Relaxed surfaces of NiW2P4 (R-3m)

Miller indices refer to the conventional cell with roughly a = 3.3 Å, c = 33.0 Å. A slab's termination, or an adsorbate's site, needn't be the most stable one. Unless it was free, the lattice is the bulk crystal's, which may come from another functional.

A (0001) slab with H added as an adsorbate (HNi3P12W6), relaxed in r2SCAN with the first 12 atoms held:
22
Lattice="0 5.8477 0 -5.0643 2.9239 0 0 0 23.1091" pbc="T T F"
P 0 0 6.039
P -1.688 2.924 6.039
P -3.376 5.848 6.039
W -1.688 0.975 7.525
W -3.376 3.898 7.525
W 0 3.898 7.525
P 0 0 9.084
P -1.688 2.924 9.084
P -3.376 5.848 9.084
Ni -1.688 0.975 10.305
Ni -3.376 3.898 10.305
Ni 0 3.898 10.305
P -3.376 1.949 11.514
P -1.688 4.873 11.514
P 0 1.949 11.576
W -3.331 3.872 13.06
W 0 3.951 13.06
W -1.733 6.796 13.06
P 0 1.949 14.472
P -3.376 1.949 14.602
P -1.688 4.873 14.602
H 0 1.949 15.885

A (0001) slab with SH added as an adsorbate (HNi3P12SW6), relaxed in r2SCAN with the first 12 atoms held:
23
Lattice="0 5.8477 0 -5.0643 2.9239 0 0 0 23.1091" pbc="T T F"
P 0 0 6.039
P -1.688 2.924 6.039
P -3.376 5.848 6.039
W -1.688 0.975 7.525
W -3.376 3.898 7.525
W 0 3.898 7.525
P 0 0 9.084
P -1.688 2.924 9.084
P -3.376 5.848 9.084
Ni -1.688 0.975 10.305
Ni -3.376 3.898 10.305
Ni 0 3.898 10.305
P -3.374 1.948 11.511
P 0 1.951 11.511
P -1.687 4.873 11.583
W -1.687 1.029 13.061
W -3.427 3.869 13.061
W -5.016 6.795 13.06
P -1.703 4.861 14.477
P -0.004 1.948 14.605
P -3.379 7.792 14.605
S -1.828 4.779 16.555
H -0.635 5.382 16.74
